Relaxed structures: I41/amd Sn(100) on P42/mnm V8N(210)

6 cells of Sn(100) on 2 of V8N(210), with [010] along [001]; the film is strained by +1.5% and +1.2% in the plane and −1.7% along its normal. The learned potential PET-MAD placed the film on the substrate, for up to three pairs of terminations. DFT then relaxed up to 6 Å on each side of the interface, with the rest of the substrate held and the rest of the film rigid, and the same atoms of each slab alone.

The interface (N12Sn48V96), relaxed in r2SCAN+rVV10:
156
Lattice="5.9077 0 0 0 19.3925 0 0 0 34.56" pbc="T T F"
V 1.48 7.106 6.77
V 4.434 7.106 6.77
N 0 15.407 6.811
N 2.954 15.407 6.811
V 1.48 16.76 6.842
V 4.433 16.76 6.842
V 1.475 4.471 7.452
V 4.428 4.471 7.452
V 1.478 14.269 7.509
V 4.432 14.269 7.509
V 2.953 18.793 7.55
V 5.907 18.793 7.55
V 2.95 9.022 7.701
V 5.904 9.022 7.701
V 1.469 11.624 8.142
V 4.423 11.624 8.142
V 1.475 1.298 8.359
V 4.429 1.298 8.359
V 0 6.206 8.467
V 2.954 6.206 8.467
N 1.472 9.837 8.782
N 4.426 9.837 8.782
V 0.003 16.063 8.755
V 2.957 16.063 8.755
V 2.95 3.268 8.965
V 5.904 3.268 8.965
V 2.951 13.128 9.39
V 5.905 13.128 9.39
V 1.477 17.995 9.425
V 4.431 17.995 9.425
V 1.476 7.967 9.505
V 4.43 7.967 9.505
V 0.001 0.543 10.24
V 2.954 0.543 10.24
V 2.949 10.182 10.151
V 5.903 10.182 10.151
V 1.475 5.175 10.366
V 4.429 5.175 10.366
V 1.477 14.994 10.421
V 4.431 14.994 10.421
N 2.951 3.866 10.797
N 5.905 3.866 10.797
V 1.474 2.555 11.212
V 4.428 2.555 11.212
V 1.475 12.127 11.196
V 4.429 12.127 11.196
V 2.953 7.23 11.36
V 5.907 7.23 11.36
V 0 17.014 11.432
V 2.953 17.014 11.432
V 1.477 19.28 12.123
V 4.431 19.28 12.123
V 1.477 9.139 12.193
V 4.431 9.139 12.193
V 0 13.973 12.222
V 2.954 13.973 12.222
V 2.951 4.481 12.614
V 5.906 4.481 12.614
N 1.477 17.467 12.743
N 4.431 17.467 12.744
V 0.001 11.037 12.822
V 2.953 11.037 12.822
V 1.476 6.392 13.247
V 4.43 6.393 13.246
V -0.001 1.536 13.269
V 2.953 1.536 13.269
V 1.477 15.645 13.338
V 4.431 15.645 13.336
V 0 8.296 14.126
V 2.955 8.296 14.125
V 2.955 17.888 14.085
V 5.907 17.888 14.085
V 1.476 3.392 14.243
V 4.43 3.389 14.239
V 1.477 12.961 14.223
V 4.431 12.959 14.221
N 0.001 11.636 14.638
N 2.954 11.636 14.638
V 1.478 10.292 14.988
V 4.431 10.292 14.99
V 1.478 0.45 15.111
V 4.431 0.451 15.12
V 0.002 5.408 15.246
V 2.953 5.408 15.246
V 0 14.951 15.208
V 2.955 14.951 15.208
V 0.015 2.38 16.023
V 2.941 2.38 16.023
V 1.478 7.684 16.025
V 4.432 7.688 16.027
V 1.478 16.856 16.068
V 4.432 16.866 16.068
V 0.003 12.14 16.45
V 2.952 12.14 16.45
N 1.478 5.843 16.557
N 4.431 5.845 16.555
V 0.013 18.755 16.794
V 2.943 18.755 16.794
V 4.432 4.011 17.145
V 0.012 9.398 17.073
V 2.945 9.398 17.073
V 1.478 14.009 17.132
V 4.432 14.007 17.098
V 1.478 4.037 17.211
V 0 6.135 17.848
V 2.956 6.136 17.848
V 2.971 15.783 17.902
V 5.893 15.783 17.902
Sn 1.478 1.41 18.233
Sn 4.432 1.416 18.163
Sn 1.478 11.416 18.702
Sn 4.431 11.378 18.673
Sn 1.478 17.816 19.14
Sn 1.478 8.198 19.181
Sn 4.432 8.171 19.176
Sn 4.432 17.875 19.157
Sn 4.431 4.752 19.801
Sn 1.477 4.981 19.911
Sn 4.432 14.519 19.942
Sn 1.478 14.555 19.937
Sn 1.483 2.257 21.133
Sn 4.431 11.991 21.582
Sn 1.477 12.023 21.652
Sn 4.436 2.523 21.84
Sn 1.48 18.691 22.02
Sn 4.433 18.774 22.008
Sn 4.432 8.908 22.071
Sn 1.478 8.962 22.053
Sn 4.433 5.853 22.521
Sn 4.433 15.78 22.546
Sn 1.48 6.013 22.559
Sn 1.479 15.729 22.564
Sn 4.435 1.006 25.151
Sn 1.48 1.304 25.155
Sn 4.435 4.239 25.151
Sn 1.48 4.536 25.155
Sn 4.435 7.471 25.151
Sn 1.48 7.768 25.155
Sn 4.435 10.703 25.151
Sn 1.48 11 25.155
Sn 4.435 13.935 25.151
Sn 1.48 14.232 25.155
Sn 4.435 17.167 25.151
Sn 1.48 17.464 25.155
Sn 4.429 2.741 27.834
Sn 1.472 2.799 27.841
Sn 1.472 6.031 27.841
Sn 4.429 5.973 27.834
Sn 4.429 9.206 27.834
Sn 1.472 9.263 27.841
Sn 4.429 12.438 27.834
Sn 1.472 12.495 27.841
Sn 1.472 15.727 27.841
Sn 4.429 15.67 27.834
Sn 4.429 18.902 27.834
Sn 1.472 18.959 27.841

The strained slab of I41/amd Sn(100) alone (Sn48), relaxed in r2SCAN+rVV10:
48
Lattice="5.9077 0 0 0 19.3925 0 0 0 21.6" pbc="T T F"
Sn 1.479 1.174 6.67
Sn 4.433 1.195 6.667
Sn 1.479 4.406 6.67
Sn 4.433 4.427 6.667
Sn 1.479 7.638 6.67
Sn 4.433 7.659 6.667
Sn 1.479 10.87 6.67
Sn 4.433 10.892 6.667
Sn 1.479 14.102 6.67
Sn 4.433 14.124 6.667
Sn 1.479 17.334 6.67
Sn 4.433 17.356 6.667
Sn 1.48 2.747 9.318
Sn 4.434 2.854 9.315
Sn 1.48 5.979 9.318
Sn 4.434 6.086 9.315
Sn 1.48 9.211 9.318
Sn 4.434 9.318 9.315
Sn 1.48 12.444 9.318
Sn 4.434 12.55 9.315
Sn 1.48 15.675 9.318
Sn 4.434 15.782 9.315
Sn 1.48 18.908 9.318
Sn 4.434 19.014 9.315
Sn 4.434 1.034 12.248
Sn 4.434 4.266 12.248
Sn 4.434 7.498 12.248
Sn 4.434 10.73 12.248
Sn 4.434 13.962 12.248
Sn 4.434 17.194 12.248
Sn 1.48 1.331 12.252
Sn 1.48 4.564 12.252
Sn 1.48 7.795 12.252
Sn 1.48 11.028 12.252
Sn 1.48 14.26 12.252
Sn 1.48 17.492 12.252
Sn 1.471 2.826 14.937
Sn 4.429 2.769 14.931
Sn 4.429 6.001 14.931
Sn 1.471 6.059 14.937
Sn 4.429 9.233 14.931
Sn 1.471 9.29 14.937
Sn 1.471 12.523 14.937
Sn 4.429 12.465 14.931
Sn 4.429 15.697 14.931
Sn 1.471 15.755 14.937
Sn 4.429 18.929 14.931
Sn 1.471 18.987 14.937

The interface (N12Sn48V96), relaxed in r2SCAN+rVV10:
156
Lattice="5.9077 0 0 0 19.3925 0 0 0 34.56" pbc="T T F"
V 2.95 9.045 6.706
V 5.904 9.045 6.706
V 0.004 18.808 6.716
V 2.958 18.808 6.716
V 1.47 11.616 7.164
V 4.423 11.616 7.164
V 1.475 1.363 7.395
V 4.429 1.363 7.395
V 0.005 6.43 7.444
V 2.959 6.43 7.444
V 0.007 16.022 7.622
V 2.96 16.022 7.622
N 1.472 9.784 7.726
N 4.426 9.784 7.726
V 2.945 3.304 7.857
V 5.899 3.304 7.857
V 2.95 13.17 8.274
V 5.904 13.17 8.274
V 1.48 17.966 8.422
V 4.434 17.966 8.422
V 1.479 7.961 8.534
V 4.432 7.961 8.534
V 2.949 10.218 9.085
V 5.903 10.218 9.085
V 0 0.569 9.236
V 2.954 0.569 9.236
V 1.47 5.236 9.29
V 4.424 5.236 9.29
V 1.478 15.068 9.304
V 4.431 15.068 9.304
N 2.948 3.868 9.666
N 5.902 3.868 9.666
V 1.476 12.168 10.098
V 4.43 12.168 10.098
V 1.471 2.571 10.16
V 4.425 2.571 10.16
V 2.953 7.204 10.336
V 5.906 7.204 10.336
V 2.953 17.003 10.35
V 5.907 17.003 10.35
V 1.478 9.189 11.147
V 4.431 9.189 11.147
V 2.953 13.985 11.13
V 5.907 13.985 11.13
V 1.477 19.271 11.093
V 4.431 19.271 11.093
V 2.95 4.472 11.512
V 5.904 4.472 11.512
N 1.477 17.445 11.681
N 4.431 17.445 11.681
V 0 11.057 11.772
V 2.954 11.057 11.772
V 0 1.541 12.171
V 2.954 1.541 12.171
V 1.477 6.375 12.201
V 4.431 6.375 12.201
V 1.477 15.627 12.271
V 4.431 15.627 12.271
V 0 17.895 12.982
V 2.954 17.895 12.975
V 0.001 8.309 13.073
V 2.955 8.309 13.077
V 1.477 3.389 13.184
V 4.428 3.389 13.184
V 1.476 12.957 13.181
V 4.431 12.957 13.181
N 0 11.636 13.595
N 2.954 11.637 13.594
V 1.48 0.529 14.005
V 4.428 0.529 14.005
V 1.477 10.326 14.088
V 4.431 10.326 14.088
V 0 14.986 14.141
V 2.954 14.987 14.124
V 0 5.374 14.182
V 2.954 5.378 14.185
V 0 2.354 14.954
V 2.954 2.369 14.97
V 1.474 7.609 14.969
V 4.434 7.609 14.969
V 1.474 16.909 14.979
V 4.433 16.909 14.979
V 0 12.248 15.411
V 2.954 12.245 15.408
N 1.476 5.746 15.55
N 4.432 5.746 15.55
V 0 18.816 15.621
V 2.953 18.801 15.626
V 1.458 14.225 16.008
V 4.449 14.225 16.007
V 1.45 3.931 16.111
V 4.459 3.931 16.111
V 0 9.297 16.086
V 2.954 9.297 16.078
V 2.954 6.241 16.794
V 0.001 6.286 16.791
V 2.954 16.033 16.753
V 0 16.055 16.912
V 1.491 1.32 16.996
V 4.414 1.319 16.995
V 1.47 11.168 17.045
V 4.436 11.167 17.045
N 5.907 0.091 17.447
N 2.953 0.118 17.468
V 1.519 8.151 17.848
V 4.386 8.151 17.848
V 1.484 18.2 17.797
V 4.421 18.2 17.797
Sn 2.953 13.342 18.166
Sn 5.907 13.348 18.264
Sn 2.954 3.635 18.417
Sn 0 3.624 18.499
Sn 5.907 10.093 19.228
Sn 2.953 10.124 19.263
Sn 2.951 16.244 19.461
Sn 5.905 0.79 19.729
Sn 2.952 6.571 19.665
Sn 5.906 6.883 19.739
Sn 5.905 16.737 19.762
Sn 2.952 19.315 20.15
Sn 5.902 14.008 21.203
Sn 5.904 4.492 21.57
Sn 2.948 14.413 21.857
Sn 0.005 11.005 22.081
Sn 2.959 11.14 22.087
Sn 2.951 4.876 22.153
Sn 2.95 1.859 22.393
Sn 2.954 8.106 22.443
Sn 0 7.924 22.536
Sn 2.95 17.43 22.533
Sn 5.904 17.755 22.488
Sn 5.904 1.52 22.582
Sn 5.907 0.02 25.206
Sn 2.954 2.955 25.202
Sn 5.907 3.252 25.206
Sn 2.954 6.187 25.202
Sn 5.907 6.484 25.206
Sn 2.954 9.419 25.202
Sn 5.907 9.717 25.206
Sn 2.954 12.651 25.202
Sn 5.907 12.949 25.206
Sn 2.954 15.883 25.202
Sn 5.907 16.181 25.206
Sn 2.954 19.115 25.202
Sn 2.949 1.458 27.885
Sn 5.899 1.515 27.891
Sn 2.949 4.69 27.885
Sn 5.899 4.747 27.891
Sn 2.949 7.922 27.885
Sn 5.899 7.979 27.891
Sn 2.949 11.154 27.885
Sn 5.899 11.212 27.891
Sn 2.949 14.386 27.885
Sn 5.899 14.444 27.891
Sn 2.949 17.618 27.885
Sn 5.899 17.676 27.891

The interface (N12Sn48V96), relaxed in r2SCAN+rVV10:
156
Lattice="5.9077 0 0 0 19.3925 0 0 0 34.56" pbc="T T F"
V 1.465 11.549 6.836
V 4.419 11.549 6.836
V 1.479 1.353 7.052
V 4.433 1.353 7.052
V 2.953 6.087 7.07
V 5.906 6.087 7.07
V 2.953 15.978 7.203
V 5.907 15.978 7.203
N 1.474 9.778 7.27
N 4.428 9.778 7.27
V 2.951 3.306 7.451
V 5.905 3.306 7.451
V 1.476 7.975 7.84
V 4.43 7.975 7.84
V 2.949 13.212 7.875
V 5.902 13.212 7.875
V 1.479 17.933 7.871
V 4.433 17.933 7.871
V 2.95 10.212 8.556
V 5.904 10.212 8.556
V 0.001 0.556 8.747
V 2.955 0.556 8.747
V 1.475 5.25 8.879
V 4.429 5.25 8.879
V 1.475 15.091 8.873
V 4.429 15.091 8.873
N 2.951 3.84 9.261
N 5.905 3.84 9.261
V 1.476 12.162 9.647
V 4.429 12.162 9.647
V 1.475 2.55 9.697
V 4.429 2.55 9.697
V -0.001 7.259 9.757
V 2.953 7.259 9.757
V 2.952 17.04 9.832
V 5.906 17.04 9.832
V 1.478 9.162 10.6
V 4.431 9.162 10.6
V 1.477 19.249 10.584
V 4.431 19.249 10.584
V 2.953 13.983 10.688
V 5.907 13.983 10.688
V 0 4.491 11.075
V 2.953 4.491 11.075
N 1.477 17.439 11.204
N 4.431 17.439 11.204
V 0 11.025 11.294
V 2.954 11.025 11.294
V 0.001 1.524 11.695
V 2.954 1.524 11.695
V 1.478 6.385 11.726
V 4.432 6.385 11.726
V 1.478 15.624 11.786
V 4.431 15.624 11.786
V 2.955 8.299 12.547
V 5.907 8.296 12.545
V 0.004 17.88 12.498
V 2.957 17.879 12.5
V 1.477 3.358 12.738
V 4.43 3.354 12.734
V 1.471 12.937 12.687
V 4.424 12.936 12.686
N 2.947 11.63 13.12
N 5.902 11.619 13.113
V 1.507 0.52 13.512
V 4.46 0.518 13.512
V 4.42 10.31 13.55
V 1.474 10.312 13.552
V 2.95 5.375 13.735
V 5.906 5.37 13.73
V 0.005 14.963 13.703
V 2.956 14.96 13.707
V 1.491 7.667 14.439
V 4.419 7.66 14.444
V 1.503 16.895 14.484
V 4.458 16.898 14.484
V 2.963 2.349 14.572
V 0.014 2.352 14.57
V 2.939 12.226 14.945
V 5.895 12.259 14.918
N 1.479 5.817 15.022
N 4.419 5.803 15.026
V 0.059 18.795 15.139
V 3.01 18.792 15.133
V 0.001 9.329 15.535
V 2.961 9.341 15.632
V 4.417 14.122 15.649
V 1.463 4.019 15.711
V 4.418 4.003 15.703
V 1.472 14.133 15.655
V 5.892 6.356 16.247
V 2.944 6.362 16.272
V 2.989 16.075 16.337
V 0.008 16.073 16.353
V 1.531 1.261 16.51
V 4.489 1.261 16.508
V 1.396 11.226 16.663
V 4.471 11.244 16.665
N 0.066 0.026 17.031
N 3.018 0.028 17.012
V 1.326 8.214 17.302
V 4.661 8.223 17.32
V 1.587 18.125 17.269
V 4.542 18.132 17.271
V 2.903 3.375 17.516
V 5.877 3.376 17.531
V 2.921 13.082 17.513
V 5.858 13.18 17.52
Sn 1.449 5.568 18.541
Sn 4.378 5.575 18.567
Sn 2.976 9.853 18.63
Sn 1.488 15.335 18.554
Sn 4.396 15.378 18.647
Sn 1.394 2.066 19.565
Sn 4.35 2.172 19.559
Sn 1.374 12.175 19.686
Sn 4.401 12.178 19.695
Sn 0.228 8.418 19.807
Sn 0.605 18.008 19.819
Sn 3.57 18.569 19.816
Sn 4.211 6.571 21.486
Sn 4.139 16.134 21.679
Sn 1.286 6.764 22.125
Sn 4.138 9.657 22.15
Sn 1.193 10.165 22.14
Sn 1.172 0.495 22.262
Sn 4.232 3.531 22.28
Sn 1.276 3.692 22.273
Sn 1.18 16.488 22.302
Sn 4.177 13.154 22.428
Sn 1.232 13.371 22.397
Sn 4.131 0.383 22.467
Sn 1.211 1.797 25.11
Sn 4.164 2.095 25.114
Sn 1.211 5.029 25.11
Sn 4.164 5.327 25.114
Sn 1.211 8.261 25.11
Sn 4.164 8.559 25.114
Sn 1.211 11.493 25.11
Sn 4.164 11.791 25.114
Sn 1.211 14.725 25.11
Sn 4.164 15.023 25.114
Sn 1.211 17.957 25.11
Sn 4.164 18.255 25.114
Sn 1.205 0.3 27.793
Sn 4.155 0.357 27.799
Sn 1.205 3.532 27.793
Sn 4.155 3.59 27.799
Sn 1.205 6.764 27.793
Sn 4.155 6.822 27.799
Sn 1.205 9.996 27.793
Sn 4.155 10.054 27.799
Sn 1.205 13.228 27.793
Sn 4.155 13.286 27.799
Sn 1.205 16.46 27.793
Sn 4.155 16.518 27.799
